Relaxed structures from a DFT study of a Ga vacancy near the interface of Al2O3 on GaN(0001)

They can include metastable forms and reference structures, such as a clean host or a free molecule. Learned potentials proposed many of the starting structures, and made any amorphous part.

A periodic cell (Al52Ga74H4N75O79, charge +1), relaxed in r2SCAN:
284
Lattice="11.4785 0 0 -0.4415 11.47 0 -0.3313 -0.3754 23.6772" pbc="T T T"
N 7.868 5.539 0.04
N 8.746 2.501 0.105
N 2.532 4.05 0.076
N 10.959 4.824 0.116
N 0.807 10.129 0.055
N 6.551 0.213 0.222
N 0.341 1.721 0.212
N 4.756 6.303 0.171
N 6.974 8.589 0.153
N 3.911 9.409 0.202
N 1.685 7.11 0.263
N 10.064 7.871 0.295
N 9.176 10.932 0.296
Ga 5.172 1.528 0.661
Ga 2.166 2.242 0.692
Ga 7.362 3.783 0.672
Ga 8.309 0.777 0.839
Ga 10.477 3.054 0.764
Ga 4.316 4.51 0.752
Ga 1.226 5.286 0.792
Ga 9.585 6.043 0.798
Ga 6.563 6.789 0.776
Ga 3.488 7.613 0.812
Ga 5.684 9.871 0.817
Ga 2.546 10.666 0.775
Ga 10.987 11.368 0.834
Ga 0.352 8.412 0.858
Ga 8.698 9.12 0.875
N 5.203 1.504 2.651
N 2.12 2.274 2.662
N 10.501 3.035 2.716
N 7.405 3.791 2.679
N 4.31 4.55 2.722
N 1.224 5.317 2.734
N 9.62 6.065 2.746
N 6.539 6.841 2.744
N 3.446 7.614 2.748
N 8.294 0.752 2.768
N 0.366 8.393 2.805
N 8.736 9.14 2.796
N 5.673 9.909 2.757
N 2.533 10.67 2.763
N 10.979 11.411 2.793
Ga 3.446 1.015 3.31
Ga 0.362 1.772 3.33
Ga 5.65 3.28 3.329
Ga 6.516 0.245 3.356
Ga 8.732 2.543 3.368
Ga 2.548 4.049 3.365
Ga 10.945 4.81 3.393
Ga 7.857 5.557 3.373
Ga 4.769 6.333 3.367
Ga 1.676 7.095 3.406
Ga 10.074 7.847 3.407
Ga 6.98 8.621 3.41
Ga 3.896 9.401 3.352
Ga 9.172 10.934 3.377
Ga 0.799 10.135 3.558
N 6.518 0.254 5.309
N 3.471 1.093 5.258
N 0.344 1.847 5.277
N 8.739 2.539 5.331
N 5.658 3.32 5.295
N 2.536 4.078 5.332
N 7.856 5.582 5.336
N 4.769 6.371 5.328
N 1.771 7.007 5.297
N 9.937 7.826 5.296
N 3.924 9.413 5.301
N 9.152 10.951 5.32
N 10.939 4.836 5.36
N 7.003 8.654 5.358
N 0.835 10.308 5.533
Ga 11.318 0.097 5.879
Ga 5.216 1.548 5.945
Ga 4.314 4.581 5.935
Ga 2.675 10.773 5.862
Ga 8.277 0.754 5.963
Ga 2.101 2.289 5.957
Ga 10.493 3.067 5.989
Ga 7.416 3.81 5.969
Ga 1.201 5.371 6.04
Ga 9.634 6.121 6.018
Ga 6.549 6.872 5.97
Ga 3.408 7.661 5.976
Ga 8.807 9.164 6.001
Ga 5.672 9.942 5.966
Ga 0.806 10.202 7.696
N 11.334 0.038 7.835
N 2.639 10.73 7.814
N 8.281 0.724 7.915
N 5.189 1.521 7.888
N 2.088 2.28 7.914
N 10.514 3.042 7.949
N 7.427 3.81 7.921
N 4.31 4.572 7.879
N 6.546 6.869 7.913
N 3.399 7.637 7.924
N 8.804 9.133 7.949
N 5.657 9.931 7.908
N 1.201 5.417 8.021
N 9.661 6.154 7.98
Ga 3.426 1.003 8.545
Ga 8.739 2.5 8.549
Ga 5.636 3.294 8.517
Ga 2.561 4.06 8.549
Ga 4.766 6.356 8.503
Ga 6.992 8.665 8.538
Ga 3.876 9.418 8.518
Ga 6.503 0.257 8.568
Ga 0.342 1.73 8.592
Ga 10.906 4.821 8.636
Ga 7.863 5.596 8.587
Ga 9.189 10.932 8.56
Ga 1.713 7.176 8.781
Ga 10.076 7.907 8.776
N 0.486 8.821 8.941
N 5.597 3.23 10.445
N 4.768 6.312 10.423
N 3.847 9.334 10.449
N 0.679 9.651 10.357
N 6.445 0.258 10.52
N 3.354 0.864 10.491
N 8.724 2.433 10.484
N 2.594 3.929 10.502
N 7.781 5.508 10.543
N 6.958 8.666 10.468
N 9.163 10.848 10.498
N 0.322 1.558 10.572
N 10.865 4.704 10.605
N 1.717 6.937 10.72
N 9.987 7.679 10.68
Ga 7.364 3.69 11.051
Ga 4.361 4.549 11.083
Ga 1.225 5.132 11.075
Ga 6.493 6.862 11.095
Ga 3.498 7.567 11.148
Ga 5.601 9.927 11.084
Ga 2.49 10.515 11.076
Ga -0.542 11.152 11.145
Ga 8.251 0.656 11.183
Ga 5.078 1.505 11.183
Ga 2.089 2.153 11.153
Ga 10.464 2.869 11.155
Ga 8.721 9.091 11.162
Ga 9.485 5.944 11.348
Ga 0.275 8.059 11.406
H 8.303 0.555 12.712
O 7.294 3.315 12.868
O 4.796 4.798 12.912
O 1.123 4.928 12.896
O 6.572 7.385 12.853
O 3.892 7.517 12.931
O 5.29 10.011 12.889
O -0.19 10.556 12.917
O 4.643 2 12.966
O 1.812 2.347 12.981
O 9.046 8.936 12.973
O 2.513 10.761 12.965
O 10.391 2.95 13.086
O 9.001 6.082 13.188
O 0.197 7.74 13.262
Al 8.119 7.632 13.709
Al 5.605 3.324 13.757
Al 0.537 3.464 13.799
Al 5.289 8.408 13.835
Al 8.717 2.889 13.894
Al 4.051 6.065 13.943
Al 0.853 6.271 14.006
Al 4.079 10.908 13.96
Al 10.555 9.126 14.103
Al 1.112 11.078 14.194
Al 2.974 2.318 14.356
O 8.662 1.311 14.737
O 2.455 6.16 14.784
O -0.29 5.167 14.875
O 6.953 8.618 14.874
O 5.563 0.472 14.973
O 4.141 3.592 14.975
Al 9.346 5.71 14.96
O 4.224 9.432 14.986
O 3.122 0.633 15.077
O 0.417 0.741 15.059
O 5.083 6.861 15.097
O 9.638 7.61 15.126
O 6.66 2.966 15.22
O 8.962 3.995 15.196
O 0.693 9.602 15.192
O 9.454 10.234 15.201
Al 10.156 0.489 15.343
O 1.462 3.044 15.306
Al 7.044 1.158 15.579
O 7.527 5.938 15.675
Al 7.972 9.633 15.943
Al 6.501 7.318 16.156
Al 7.454 4.206 16.3
Al 4.543 0.827 16.483
Al 2.439 6.497 16.522
Al 0.685 1.956 16.58
O 7.275 11.09 16.555
Al 4.333 3.951 16.705
Al -0.149 5.079 16.669
Al 4.074 9.167 16.678
O 10.385 1.447 16.795
O 2.594 8.223 16.845
O 0.75 6.528 16.876
Al 0.975 9.092 16.866
O 9.731 5.822 16.967
Al 9.617 7.61 17.05
O 7.97 8.276 17.098
O 6.172 1.434 17.194
O 3.829 2.341 17.246
O 5.914 4.511 17.36
O 3.227 5.201 17.421
O 5.332 8.071 17.37
O 10.766 8.916 17.426
O 0.044 3.548 17.485
O 3.993 10.766 17.466
O 8.52 3.81 17.777
Al 9.605 2.457 17.989
Al 7.174 0.371 18.073
O 1.549 1.368 18.065
O 1.556 9.856 18.458
O 8.534 1.191 18.725
Al 9.063 5.353 18.698
Al 3.306 2.317 18.935
O 9.703 7.225 18.996
Al 5.076 7.7 19.084
Al 10.291 9.333 19.109
Al 1.551 -0.017 19.189
Al 5.889 4.649 19.183
O 5.926 10.818 19.26
O -0.613 11.043 19.305
Al 0.327 3.483 19.378
O 2.147 3.669 19.351
O 10.729 4.972 19.422
Al 2.938 5.323 19.374
O 4.654 6.028 19.418
O 3.75 8.838 19.437
O 8.7 10.137 19.365
Al 4.111 10.676 19.371
O 10.593 2.207 19.481
O 1.683 6.653 19.451
O 3.402 0.619 19.604
Al 1.946 8.461 19.65
Al 9.881 0.522 19.681
O 4.804 3.285 19.658
O 7.531 5.224 19.695
Al -0.189 6.682 19.809
Al 7.131 9.708 19.876
O 6.504 8.12 19.954
O 0.117 8.516 20.076
O 1.591 -0.26 21.139
O 6.733 2.109 21.343
O 0.541 3.645 21.308
O 3.053 5.155 21.298
O 3.99 10.65 21.337
O 9.333 0.662 21.411
Al 5.24 2.966 21.546
O 5.809 4.796 21.532
O 10.788 6.335 21.549
O 2.04 8.669 21.479
O 3.416 2.306 21.57
O 8.967 3.887 21.571
Al 7.606 5.161 21.638
O 7.264 9.784 21.647
Al 3.171 0.481 21.681
O 8.035 6.948 21.728
O 4.833 7.671 21.753
O 10.049 9.294 21.756
Al 0.485 9.622 21.776
Al 8.35 2.164 21.891
Al 2.241 3.664 21.86
Al 10.614 4.542 21.913
Al 6.642 8.097 21.892
Al 4.483 5.922 21.981
Al 3.665 9.033 22.018
Al 9.646 7.553 22.141
Al 8.786 10.511 22.15
H 6.254 -0.192 22.877
H -0.022 1.304 22.868
H 1.338 6.775 22.92
N 3.097 0.544 23.668
N 5.268 2.91 23.654

A periodic cell (Al52Ga74H4N75O79, charge +2, net moment 1 μB), relaxed in r2SCAN:
284
Lattice="11.4785 0 0 -0.4415 11.47 0 -0.3313 -0.3754 23.6772" pbc="T T T"
N 7.866 5.497 0.049
N 0.796 10.084 0.048
N 8.74 2.456 0.115
N 2.53 3.999 0.07
N 10.95 4.784 0.128
N 6.541 0.17 0.233
N 0.336 1.683 0.196
N 4.756 6.26 0.176
N 6.969 8.553 0.161
N 3.907 9.365 0.191
N 1.685 7.061 0.276
N 10.047 7.832 0.305
N 9.157 10.889 0.292
Ga 5.16 1.48 0.663
Ga 2.159 2.187 0.688
Ga 7.356 3.736 0.669
Ga 4.317 4.458 0.736
Ga 2.543 10.626 0.744
Ga 8.301 0.731 0.848
Ga 10.473 3.003 0.763
Ga 1.224 5.224 0.766
Ga 9.576 6.007 0.808
Ga 6.566 6.749 0.769
Ga 3.5 7.575 0.787
Ga 0.333 8.367 0.828
Ga 5.676 9.829 0.82
Ga 10.967 11.334 0.804
Ga 8.689 9.085 0.895
N 5.183 1.438 2.663
N 2.109 2.196 2.672
N 10.504 2.97 2.724
N 7.398 3.73 2.678
N 4.309 4.484 2.711
N 6.537 6.787 2.738
N 2.533 10.613 2.715
N 10.956 11.362 2.749
N 8.287 0.692 2.781
N 1.231 5.248 2.751
N 9.62 6.022 2.766
N 3.456 7.56 2.763
N 0.363 8.319 2.798
N 8.736 9.087 2.823
N 5.651 9.852 2.765
Ga 1.687 7.036 3.208
Ga 3.431 0.929 3.332
Ga 5.646 3.206 3.319
Ga 2.562 3.956 3.339
Ga 4.782 6.255 3.336
Ga 6.508 0.187 3.357
Ga 0.351 1.687 3.354
Ga 8.724 2.483 3.361
Ga 10.928 4.745 3.371
Ga 7.847 5.496 3.355
Ga 10.072 7.806 3.445
Ga 6.966 8.57 3.403
Ga 3.872 9.373 3.353
Ga 9.178 10.885 3.396
Ga 0.792 10.101 3.45
N 6.508 0.181 5.315
N 3.429 0.936 5.302
N 0.333 1.704 5.321
N 8.734 2.474 5.327
N 5.641 3.22 5.29
N 2.547 3.977 5.311
N 10.947 4.767 5.338
N 7.843 5.506 5.317
N 4.758 6.275 5.302
N 3.842 9.344 5.317
N 9.998 7.795 5.367
N 6.953 8.594 5.353
N 0.784 10.174 5.358
N 9.167 10.891 5.352
Ga 5.183 1.446 5.94
Ga 7.4 3.733 5.947
Ga 4.325 4.483 5.921
Ga 6.552 6.801 5.941
Ga 3.511 7.575 5.94
Ga 8.278 0.683 5.959
Ga 2.093 2.168 5.963
Ga 10.494 2.954 5.974
Ga 1.21 5.157 5.995
Ga 9.606 6.042 5.959
Ga 8.755 9.102 5.963
Ga 5.635 9.877 5.951
Ga 2.513 10.623 5.959
Ga 10.934 11.371 5.976
N 0.409 8.219 6.455
N 0.292 8.325 7.645
N -0.104 -0.085 7.949
N 8.278 0.671 7.918
N 5.166 1.451 7.891
N 2.081 2.195 7.93
N 10.504 2.962 7.938
N 7.401 3.734 7.903
N 4.305 4.51 7.865
N 1.2 5.261 7.936
N 9.591 6.011 7.919
N 6.534 6.819 7.89
N 3.409 7.576 7.868
N 8.741 9.108 7.928
N 5.609 9.887 7.9
N 2.525 10.63 7.919
Ga 5.629 3.226 8.512
Ga 2.583 3.951 8.546
Ga 4.785 6.281 8.49
Ga 6.939 8.628 8.523
Ga 3.856 9.381 8.548
Ga 6.499 0.21 8.565
Ga 3.431 0.949 8.585
Ga 0.326 1.694 8.636
Ga 8.721 2.449 8.551
Ga 10.872 4.742 8.601
Ga 7.809 5.507 8.567
Ga 1.793 6.935 8.62
Ga 9.863 7.746 8.629
Ga 9.167 10.894 8.6
Ga 0.812 10.269 8.658
N 5.617 3.253 10.434
N 4.765 6.325 10.402
N 6.971 8.672 10.449
N 6.469 0.257 10.508
N 3.385 0.92 10.532
N 8.731 2.454 10.484
N 2.589 3.98 10.491
N 7.802 5.537 10.523
N 1.682 7.032 10.532
N 10.059 7.76 10.524
N 3.84 9.373 10.472
N 9.201 10.892 10.538
N 0.331 1.632 10.62
N 10.865 4.745 10.559
N 0.782 10.008 10.555
Ga 1.208 5.2 11.022
Ga 7.38 3.717 11.06
Ga 4.37 4.557 11.08
Ga 6.499 6.873 11.087
Ga 3.495 7.598 11.103
Ga 8.745 9.127 11.118
Ga 5.62 9.935 11.083
Ga 8.258 0.678 11.198
Ga 5.128 1.524 11.187
Ga 2.11 2.208 11.198
Ga 10.462 2.922 11.166
Ga 2.536 10.608 11.219
Ga 9.52 6.01 11.302
Ga 0.32 8.236 11.262
Ga -0.537 11.277 11.323
H 8.29 0.6 12.727
O 1.113 5.036 12.838
O 6.576 7.401 12.839
O 7.311 3.356 12.871
O 4.789 4.792 12.905
O 3.874 7.517 12.889
O 9.076 8.947 12.921
O 5.298 10.023 12.882
O 4.738 1.961 12.955
O 1.835 2.453 13.016
O 10.4 3.012 13.085
O 9.037 6.13 13.136
O 0.228 7.834 13.13
O -0.247 10.691 13.086
O 2.534 10.808 13.076
Al 8.133 7.669 13.687
Al 5.608 3.315 13.758
Al 0.527 3.589 13.804
Al 5.288 8.417 13.826
Al 8.724 2.911 13.903
Al 4.048 6.074 13.919
Al 0.855 6.383 13.952
Al 4.128 10.938 13.975
Al 10.561 9.19 14.098
Al 1.13 11.1 14.323
Al 2.892 2.372 14.469
O 8.675 1.334 14.75
O -0.26 5.23 14.839
O 2.45 6.191 14.751
Al 9.361 5.743 14.931
O 6.964 8.642 14.853
O 5.57 0.491 15.009
O 4.137 3.6 14.983
O 4.249 9.449 14.985
O 5.084 6.88 15.064
O 9.648 7.636 15.095
O 3.106 0.699 15.159
O 0.45 0.751 15.209
O 6.675 2.986 15.219
O 8.978 4.036 15.183
O 0.697 9.563 15.216
O 9.443 10.261 15.214
O 1.411 3.112 15.326
Al 10.168 0.518 15.389
Al 7.052 1.184 15.601
O 7.538 5.967 15.646
Al 7.962 9.659 15.945
Al 6.504 7.337 16.137
Al 7.46 4.242 16.284
Al 4.537 0.853 16.507
Al 2.462 6.523 16.492
Al 0.662 2.016 16.64
O 7.27 11.111 16.572
Al 4.33 3.968 16.717
Al -0.114 5.145 16.651
Al 4.092 9.189 16.678
O 10.347 1.537 16.815
O 0.75 6.651 16.803
O 2.638 8.229 16.847
Al 0.96 8.984 16.876
O 9.752 5.843 16.955
Al 9.601 7.624 17.042
O 7.96 8.286 17.082
O 6.169 1.464 17.213
O 3.814 2.366 17.264
O 5.911 4.539 17.351
O 3.199 5.212 17.406
O 5.34 8.072 17.36
O 10.737 8.922 17.434
O 0.119 3.639 17.502
O 4.001 10.778 17.476
O 8.504 3.844 17.768
Al 9.519 2.461 18.034
Al 7.142 0.372 18.092
O 1.533 1.411 18.125
O 1.54 9.826 18.454
Al 9.058 5.372 18.706
O 8.497 1.185 18.766
Al 3.285 2.311 18.954
O 9.682 7.216 19.005
Al 5.074 7.685 19.072
Al 10.281 9.339 19.113
Al 1.547 -0.034 19.184
Al 5.886 4.638 19.183
O 5.915 10.8 19.269
O -0.622 11.049 19.296
Al 0.32 3.49 19.375
O 2.151 3.678 19.39
Al 2.921 5.33 19.379
O 4.642 6.014 19.414
O 1.652 6.645 19.434
O 3.747 8.82 19.442
O 8.692 10.134 19.38
Al 4.104 10.659 19.379
O 10.563 2.225 19.475
O 10.702 4.97 19.458
O 3.395 0.597 19.605
Al 1.938 8.45 19.649
Al 9.875 0.522 19.691
O 4.811 3.266 19.66
O 7.525 5.209 19.706
Al -0.213 6.679 19.834
O 6.5 8.098 19.949
Al 7.121 9.69 19.878
O 0.101 8.511 20.086
O 1.583 -0.294 21.136
O 6.731 2.075 21.346
O 0.528 3.623 21.314
O 3.036 5.156 21.311
O 3.982 10.624 21.338
O 9.339 0.642 21.423
Al 5.239 2.933 21.536
O 5.801 4.766 21.541
O 2.034 8.634 21.478
O 3.412 2.283 21.56
O 8.956 3.858 21.585
Al 7.597 5.131 21.642
O 10.783 6.323 21.574
O 7.245 9.761 21.65
Al 3.162 0.455 21.671
O 8.021 6.918 21.737
Al 2.236 3.641 21.837
O 4.833 7.64 21.756
O 10.03 9.265 21.763
Al 0.474 9.587 21.766
Al 8.345 2.133 21.901
Al 10.601 4.519 21.91
Al 6.634 8.071 21.892
Al 4.481 5.894 21.982
Al 3.663 9.001 22.002
Al 8.769 10.483 22.146
Al 9.625 7.53 22.151
H 6.247 -0.235 22.889
H -0.022 1.282 22.851
H 1.345 6.72 22.931
N 3.091 0.506 23.655
N 5.265 2.86 23.654

A periodic cell (Al52Ga74H4N75O79, charge +2, net moment 1 μB), relaxed in r2SCAN:
284
Lattice="11.4785 0 0 -0.4415 11.47 0 -0.3313 -0.3754 23.6772" pbc="T T T"
N 2.538 4.006 0.04
N 7.863 5.495 0.026
N 8.737 2.456 0.102
N 10.933 4.775 0.063
N 4.768 6.27 0.14
N 6.974 8.561 0.145
N 0.802 10.081 0.053
N 6.54 0.173 0.228
N 0.348 1.693 0.196
N 1.696 7.069 0.22
N 3.914 9.369 0.174
N 10.06 7.833 0.308
N 9.16 10.898 0.28
Ga 5.165 1.487 0.653
Ga 2.169 2.213 0.682
Ga 10.471 3.011 0.737
Ga 7.355 3.739 0.652
Ga 4.328 4.477 0.699
Ga 1.206 5.239 0.686
Ga 6.571 6.755 0.744
Ga 2.558 10.629 0.721
Ga 8.299 0.735 0.836
Ga 9.579 5.993 0.766
Ga 3.502 7.571 0.774
Ga 0.361 8.346 0.829
Ga 5.676 9.829 0.809
Ga 10.97 11.34 0.776
Ga 8.691 9.092 0.867
N 1.179 5.247 2.614
N 5.183 1.446 2.661
N 2.121 2.245 2.706
N 10.491 2.963 2.709
N 7.393 3.73 2.669
N 4.332 4.514 2.668
N 9.617 6.005 2.729
N 6.567 6.801 2.707
N 3.463 7.555 2.718
N 2.552 10.629 2.702
N 10.962 11.378 2.732
N 8.282 0.688 2.773
N 0.398 8.292 2.821
N 8.746 9.099 2.796
N 5.653 9.852 2.759
Ga 2.551 4.069 3.246
Ga 3.433 0.949 3.312
Ga 0.352 1.709 3.325
Ga 5.632 3.224 3.3
Ga 10.936 4.74 3.338
Ga 7.848 5.497 3.336
Ga 4.814 6.287 3.326
Ga 1.723 6.949 3.306
Ga 10.072 7.79 3.336
Ga 3.873 9.343 3.335
Ga 0.805 10.102 3.347
Ga 6.501 0.184 3.352
Ga 8.713 2.481 3.351
Ga 6.976 8.576 3.385
Ga 9.181 10.891 3.375
N 2.585 4.722 5.135
N 2.125 6.338 5.147
N 6.479 0.176 5.313
N 3.416 0.941 5.299
N 0.313 1.71 5.312
N 8.698 2.454 5.321
N 5.595 3.236 5.279
N 10.877 4.711 5.321
N 7.855 5.497 5.3
N 4.924 6.334 5.283
N 9.847 7.739 5.267
N 6.987 8.617 5.338
N 3.84 9.295 5.306
N 0.827 10.343 5.27
N 9.163 10.897 5.337
Ga 7.378 3.733 5.949
Ga 4.386 4.608 5.913
Ga 3.53 7.477 5.938
Ga 11.31 -0.085 6.026
Ga 8.246 0.676 5.965
Ga 5.185 1.465 5.957
Ga 10.437 2.945 5.998
Ga 9.577 5.975 5.995
Ga 6.616 6.825 5.96
Ga 8.733 9.136 6
Ga 5.624 9.857 5.955
Ga 2.591 10.573 6.001
Ga 2.009 1.913 6.09
Ga 0.998 5.209 6.16
N 4.3 4.515 7.85
N 8.275 0.659 7.917
N 5.162 1.45 7.895
N 7.396 3.736 7.899
N 9.594 6.005 7.931
N 6.55 6.818 7.903
N 3.414 7.553 7.876
N 8.755 9.097 7.934
N 5.612 9.873 7.899
N 2.529 10.625 7.927
N -0.093 -0.086 7.96
N 2.079 2.192 7.952
N 10.492 2.95 7.952
N 1.17 5.238 8.039
N 0.335 8.308 8.2
Ga 5.621 3.233 8.513
Ga 4.779 6.298 8.502
Ga 6.962 8.62 8.537
Ga 6.495 0.194 8.567
Ga 3.441 0.917 8.619
Ga 8.705 2.44 8.562
Ga 2.58 3.979 8.559
Ga 7.821 5.517 8.585
Ga 1.707 7.027 8.617
Ga 10.002 7.771 8.613
Ga 3.856 9.343 8.551
Ga 0.788 10.129 8.643
Ga 9.172 10.88 8.615
Ga 0.301 1.675 8.68
Ga 10.847 4.729 8.664
N 5.619 3.25 10.431
N 4.777 6.318 10.414
N 6.469 0.248 10.505
N 3.388 0.916 10.547
N 8.727 2.444 10.491
N 2.596 3.966 10.501
N 7.805 5.528 10.536
N 6.977 8.67 10.459
N 3.842 9.366 10.478
N 9.206 10.887 10.547
N 0.33 1.633 10.642
N 10.857 4.734 10.602
N 1.7 7.016 10.582
N 10.05 7.746 10.559
N 0.789 10.021 10.596
Ga 1.218 5.202 11.032
Ga 7.38 3.714 11.067
Ga 4.374 4.555 11.086
Ga 6.505 6.87 11.096
Ga 3.492 7.584 11.112
Ga 8.755 9.113 11.126
Ga 5.619 9.924 11.082
Ga 8.257 0.665 11.203
Ga 5.137 1.52 11.187
Ga 2.116 2.205 11.218
Ga 10.454 2.917 11.192
Ga 2.534 10.599 11.231
Ga 9.518 6.014 11.322
Ga 0.328 8.228 11.276
Ga -0.527 11.268 11.338
H 8.277 0.59 12.732
O 6.588 7.398 12.848
O 7.311 3.355 12.877
O 4.79 4.787 12.912
O 1.113 5.023 12.851
O 3.895 7.517 12.898
O 9.078 8.958 12.938
O 5.317 10.017 12.884
O 4.756 1.953 12.95
O 1.83 2.444 13.036
O 10.392 2.998 13.106
O -0.25 10.707 13.113
O 2.546 10.818 13.093
O 9.03 6.127 13.156
O 0.224 7.839 13.16
Al 8.142 7.673 13.697
Al 5.605 3.309 13.76
Al 0.517 3.588 13.814
Al 5.3 8.408 13.828
Al 8.715 2.908 13.917
Al 4.053 6.073 13.923
Al 0.855 6.379 13.956
Al 4.147 10.922 13.967
Al 10.57 9.194 14.106
Al 1.136 11.114 14.337
Al 2.872 2.381 14.499
O 8.666 1.327 14.755
O -0.268 5.229 14.841
O 2.453 6.191 14.753
Al 9.355 5.739 14.941
O 6.967 8.637 14.865
O 5.557 0.489 15.011
O 4.133 3.595 14.988
O 4.258 9.441 14.985
O 5.089 6.87 15.076
O 9.646 7.632 15.111
O 3.085 0.714 15.188
O 0.446 0.762 15.222
O 6.673 2.983 15.222
O 8.976 4.03 15.198
O 0.706 9.579 15.229
O 9.447 10.26 15.233
O 1.396 3.127 15.344
Al 10.165 0.518 15.391
Al 7.043 1.179 15.601
O 7.541 5.963 15.668
Al 7.963 9.657 15.955
Al 6.506 7.334 16.146
Al 7.455 4.238 16.293
Al 4.522 0.853 16.504
Al 2.464 6.523 16.49
Al 0.65 2.017 16.648
Al -0.111 5.138 16.646
O 7.257 11.107 16.574
Al 4.329 3.967 16.721
Al 4.095 9.187 16.677
O 10.336 1.537 16.821
O 0.755 6.637 16.807
O 2.638 8.229 16.855
Al 0.968 8.998 16.881
O 9.758 5.838 16.971
Al 9.606 7.622 17.042
O 7.964 8.288 17.096
O 6.158 1.464 17.213
O 3.807 2.369 17.268
O 5.907 4.537 17.356
O 3.201 5.215 17.411
O 5.341 8.074 17.365
O 10.747 8.915 17.439
O 0.106 3.64 17.514
O 3.997 10.776 17.475
O 8.495 3.843 17.779
Al 9.509 2.46 18.039
Al 7.132 0.374 18.09
O 1.521 1.423 18.14
O 1.545 9.833 18.46
Al 9.059 5.372 18.708
O 8.488 1.181 18.768
Al 3.287 2.313 18.957
O 9.691 7.215 19.011
Al 5.076 7.687 19.074
Al 10.285 9.337 19.112
Al 1.546 -0.029 19.189
Al 5.885 4.641 19.184
O 5.912 10.797 19.265
O -0.62 11.048 19.297
Al 0.322 3.473 19.371
O 2.153 3.68 19.391
Al 2.919 5.334 19.369
O 4.641 6.018 19.42
O 1.649 6.648 19.432
O 3.749 8.821 19.448
O 8.697 10.134 19.381
Al 4.101 10.66 19.372
O 10.554 2.22 19.476
O 10.69 4.955 19.498
O 3.39 0.596 19.601
Al 1.939 8.452 19.647
Al 9.873 0.517 19.684
O 4.813 3.264 19.654
O 7.521 5.226 19.698
Al -0.209 6.681 19.834
O 6.511 8.096 19.941
Al 7.124 9.69 19.866
O 0.105 8.517 20.089
O 1.581 -0.289 21.143
O 6.722 2.05 21.336
O 0.53 3.599 21.302
O 3.034 5.16 21.296
O 3.984 10.632 21.335
O 9.34 0.643 21.417
O 3.418 2.28 21.545
Al 5.242 2.926 21.521
O 5.803 4.759 21.52
O 2.038 8.638 21.474
O 8.936 3.849 21.553
Al 7.595 5.134 21.627
O 10.792 6.331 21.572
O 7.244 9.766 21.64
Al 3.164 0.459 21.664
O 8.03 6.922 21.736
O 4.841 7.647 21.738
Al 2.24 3.639 21.809
Al 10.589 4.513 21.842
O 10.034 9.268 21.766
Al 0.477 9.586 21.762
Al 8.337 2.129 21.883
Al 6.64 8.075 21.878
Al 4.485 5.899 21.95
Al 3.67 9.004 21.988
Al 8.769 10.486 22.131
Al 9.635 7.532 22.15
H 0.007 1.301 22.85
H 6.244 -0.23 22.883
H 1.359 6.767 22.878
N 5.269 2.86 23.638
N 3.091 0.519 23.657
